Relaxed surfaces of Ge2SeS3 (P2/c)

Miller indices refer to the conventional cell with roughly a = 5.0 Å, b = 11.3 Å, c = 5.0 Å, beta = 90.3°. A slab's termination, or an adsorbate's site, needn't be the most stable one. Unless it was free, the lattice is the bulk crystal's, which may come from another functional.

A (010) slab (4 Ge, 6 S and 2 Se atoms), relaxed in r2SCAN+rVV10:
12
Lattice="5.0082 0 0 -0.0775 4.9682 0 0 0 22.4623" pbc="T T F"
Se 1.252 0 6.951
S 3.717 2.484 7.116
Ge 4.974 1.256 8.494
Ge 2.461 3.712 8.494
S 3.756 0 9.898
S 1.213 2.484 9.898
S 1.252 0 12.564
S 3.717 2.484 12.565
Ge 2.47 1.256 13.968
Ge -0.043 3.712 13.968
S 1.213 2.484 15.347
Se 3.756 0 15.512

A (010) slab (4 Ge, 6 S and 2 Se atoms), relaxed in r2SCAN+rVV10:
12
Lattice="5.0082 0 0 -0.0775 4.9682 0 0 0 22.3659" pbc="T T F"
S 1.252 0 6.928
S 3.717 2.484 6.93
Ge 2.469 1.257 8.333
Ge -0.043 3.711 8.333
S 1.213 2.484 9.715
Se 3.756 0 9.878
Se 1.252 0 12.488
S 3.717 2.484 12.651
Ge 4.974 1.257 14.033
Ge 2.461 3.711 14.033
S 3.756 0 15.437
S 1.213 2.484 15.436

A (010) slab (8 Ge, 12 S and 4 Se atoms), relaxed in r2SCAN+rVV10 with the first 12 atoms held:
24
Lattice="5.0082 0 0 -0.0775 4.9682 0 0 0 33.4831" pbc="T T F"
Se 1.252 0 12.46
S 3.717 2.484 12.624
Ge 4.973 1.256 14.008
Ge 2.462 3.712 14.008
S 3.756 0 15.416
S 1.213 2.484 15.413
S 1.252 0 18.067
S 3.717 2.484 18.07
Ge 2.469 1.256 19.475
Ge -0.042 3.712 19.475
S 1.213 2.484 20.859
Se 3.756 0 21.023
S 1.252 0 6.928
S 3.717 2.484 6.93
Ge 2.469 1.257 8.333
Ge -0.043 3.711 8.333
S 1.213 2.484 9.715
Se 3.756 0 9.878
Se 1.252 0 23.605
S 3.717 2.484 23.768
Ge 4.974 1.257 25.15
Ge 2.461 3.711 25.15
S 3.756 0 26.555
S 1.213 2.484 26.553

A (010) slab (8 Ge, 12 S and 4 Se atoms), relaxed in r2SCAN+rVV10 with the first 12 atoms held:
24
Lattice="5.0082 0 0 -0.0775 4.9682 0 0 0 33.5794" pbc="T T F"
S 1.252 0 12.557
S 3.717 2.484 12.56
Ge 2.469 1.256 13.964
Ge -0.042 3.712 13.964
S 1.213 2.484 15.349
Se 3.756 0 15.512
Se 1.252 0 18.067
S 3.717 2.484 18.23
Ge 4.973 1.256 19.615
Ge 2.462 3.712 19.615
S 3.756 0 21.023
S 1.213 2.484 21.02
Se 1.252 0 6.951
S 3.717 2.484 7.116
Ge 4.974 1.256 8.494
Ge 2.461 3.712 8.494
S 3.756 0 9.898
S 1.213 2.484 9.898
S 1.252 0 23.681
S 3.717 2.484 23.682
Ge 2.47 1.256 25.085
Ge -0.043 3.712 25.085
S 1.213 2.484 26.464
Se 3.756 0 26.629
